Relaxed surfaces of SbOLiCa2 (P4/mmm)

Miller indices refer to the conventional cell with roughly a = 4.7 Å, c = 4.3 Å. A slab's termination, or an adsorbate's site, needn't be the most stable one. Unless it was free, the lattice is the bulk crystal's, which may come from another functional.

A (101) slab (20 Ca, 10 Li, 10 O and 10 Sb atoms), relaxed in r2SCAN+rVV10:
50
Lattice="6.4354 0 0 0 9.4896 0 0 0 31.0472" pbc="T T F"
Ca 1.949 0 7.862
Li 4.751 4.745 8.009
Sb 3.274 2.473 8.896
Sb 3.274 7.016 8.896
Li 1.732 4.745 8.979
O 6.294 4.745 9.069
O 0.273 0 9.226
Ca 0.04 2.422 9.228
Ca 0.04 7.068 9.228
Ca 4.63 0 10.614
Li 1.346 0 10.93
Ca 4.759 4.745 10.894
O 2.91 0 12.235
Sb 6.131 2.282 12.333
Ca 2.914 2.421 12.275
Ca 2.914 7.068 12.275
Sb 6.131 7.208 12.333
O 3.117 4.745 12.511
Li 4.474 0 13.856
Ca 1.193 4.745 13.881
Ca 1.234 0 13.953
Li 4.369 4.745 14.019
Sb 2.656 2.372 15.524
Ca 5.874 2.372 15.524
O 5.851 4.745 15.496
Sb 2.656 7.117 15.524
Ca 5.874 7.117 15.524
O 5.897 0 15.551
Li 0.944 0 17.028
Ca 4.078 4.745 17.095
Ca 4.12 0 17.166
Li 0.839 4.745 17.191
O 2.196 0 18.536
Sb 5.618 2.463 18.714
Sb 5.618 7.026 18.714
Ca 2.398 2.323 18.772
O 2.403 4.745 18.812
Ca 2.398 7.166 18.772
Li 3.967 4.745 20.117
Ca 0.554 0 20.153
Ca 0.683 4.745 20.433
Ca 5.273 2.323 21.819
O 5.04 4.745 21.821
Ca 5.273 7.166 21.819
O 5.454 0 21.979
Li 3.581 0 22.069
Sb 2.038 2.272 22.151
Sb 2.038 7.218 22.151
Li 0.562 0 23.039
Ca 3.364 4.745 23.185

A (101) slab (10 Ca, 5 Li, 5 O and 5 Sb atoms), relaxed in r2SCAN+rVV10 with the first 10 atoms held:
25
Lattice="4.7448 0 0 0 6.4354 0 0 0 29.4445" pbc="T T F"
Ca 0 1.188 12.318
Li 0 4.406 12.318
Sb 2.372 2.656 13.921
O 0 5.874 13.921
Ca 2.372 5.874 13.921
Li 0 0.907 15.524
Ca 0 4.125 15.524
O 0 2.376 17.126
Ca 2.372 2.376 17.126
Sb 2.372 5.593 17.126
Ca 2.372 0.244 7.406
Sb 2.372 3.431 7.541
O 0 0.206 7.859
Li 0 1.75 8.836
Ca 0 4.907 9.137
Ca 2.372 2.956 10.699
O 0 2.986 10.838
Sb 2.372 6.142 10.839
Li 0 3.855 18.607
Ca 0 0.653 18.668
Ca 2.372 5.254 20.231
O 0 5.241 20.362
Sb 2.372 2.032 20.522
Li 0 0.283 21.609
Ca 0 3.631 21.949

A (100) slab (6 Ca, 3 Li, 3 O and 3 Sb atoms), relaxed in r2SCAN+rVV10 with the first 5 atoms held:
15
Lattice="4.3476 0 0 0 4.7448 0 0 0 26.8821" pbc="T T F"
Ca 0 0 12.255
Sb 2.174 2.372 12.255
O 0 0 14.627
Li 2.174 0 14.627
Ca 0 2.372 14.627
Ca 0 0 7.472
Sb 2.174 2.372 7.559
Li 2.174 0 9.739
O 0 0 9.886
Ca 0 2.372 9.874
Ca 0 0 16.977
Sb 2.174 2.372 17.125
Li 2.174 0 19.117
O 0 0 19.272
Ca 0 2.372 19.465

A (112) slab (12 Ca, 6 Li, 6 O and 6 Sb atoms), relaxed in r2SCAN+rVV10:
30
Lattice="6.7102 0 0 0 7.9955 0 0 0 25.966" pbc="T T F"
Ca 4.497 6.688 7.754
Sb 3.324 1.356 8.331
Li 0.289 1.163 8.728
O 3.494 5.244 8.854
Ca 1.789 3.927 9.301
Ca 5.025 3.798 9.529
Sb 0.036 6.429 10.061
O 0.068 2.414 10.221
Li 3.141 6.438 10.322
Ca 5.033 0.934 11.084
Ca 1.742 1.008 11.17
Li 0.112 3.497 12.115
O 3.356 7.543 12.093
Sb 3.333 3.529 12.175
Ca 5.025 6.115 12.934
Ca 1.669 6.157 13.032
Sb 6.688 0.747 13.791
Li 3.467 0.779 13.851
O 0.001 4.728 13.873
Ca 5.097 3.269 14.796
Ca 1.678 3.342 14.882
Li 6.496 5.834 15.644
O 3.423 1.863 15.745
Sb 3.391 5.843 15.905
Ca 1.67 0.478 16.437
Ca 5.144 0.349 16.665
O 0.139 7.027 17.112
Li 3.644 3.113 17.238
Sb 6.679 2.92 17.635
Ca 1.142 5.584 18.212

A (211) slab (24 Ca, 12 Li, 12 O and 12 Sb atoms), relaxed in r2SCAN+rVV10:
60
Lattice="6.4354 0 0 1.1226 15.9515 0 0 0 26.4616" pbc="T T F"
Ca 2.285 1.431 7.586
Li 3.668 9.304 7.591
Sb 3.824 6.561 8.329
Sb 4.343 14.519 8.255
Ca 0.586 6.72 8.597
Ca 1.062 14.532 8.574
O 3.375 2.687 8.787
O 3.914 10.582 8.793
Ca 5.141 3.911 9.335
Li 2.532 11.641 9.425
Ca 5.589 11.782 9.361
Li 2.172 3.995 9.505
Sb 0.346 1.189 10.198
O 0.643 5.119 10.204
O 1.117 13.075 10.234
Ca 3.588 1.139 10.431
Ca 3.997 9.09 10.399
Sb 0.804 9.127 10.464
Ca 2.33 6.446 11.349
Ca 2.932 14.388 11.275
Li 5.446 6.519 11.449
Li 6.056 14.355 11.429
Ca 0.597 3.725 12.174
Ca 1.11 11.693 12.228
Sb 3.843 3.769 12.315
O 4.668 15.656 12.262
O 4.006 7.715 12.388
Sb 4.342 11.732 12.364
Ca 5.325 1.02 13.196
Li 2.5 9.001 13.184
Li 2.121 1.059 13.277
Ca 5.731 9.04 13.266
O 0.615 2.345 14.073
Sb 0.778 6.291 14.147
Sb 1.401 14.28 14.098
O 1.076 10.356 14.199
Ca 4.633 14.318 14.233
Ca 4.024 6.335 14.288
Li 5.611 3.541 15.013
Li 6.122 11.657 15.032
Ca 2.291 3.614 15.113
Ca 2.811 11.624 15.187
Sb 3.817 0.933 15.998
Ca 1.033 8.921 16.03
Ca 0.624 0.97 16.063
O 4.627 12.937 16.227
O 3.978 4.94 16.258
Sb 4.275 8.871 16.264
Li 2.449 6.065 16.956
Li 3.211 14.37 17.037
Ca 5.915 6.149 17.127
Ca 6.59 14.229 17.1
O 1.246 7.373 17.674
O 1.829 15.429 17.669
Ca 4.035 3.34 17.865
Ca 4.682 11.48 17.888
Sb 0.797 3.499 18.133
Sb 1.401 11.492 18.207
Li 0.953 0.756 18.87
Ca 2.336 8.629 18.876
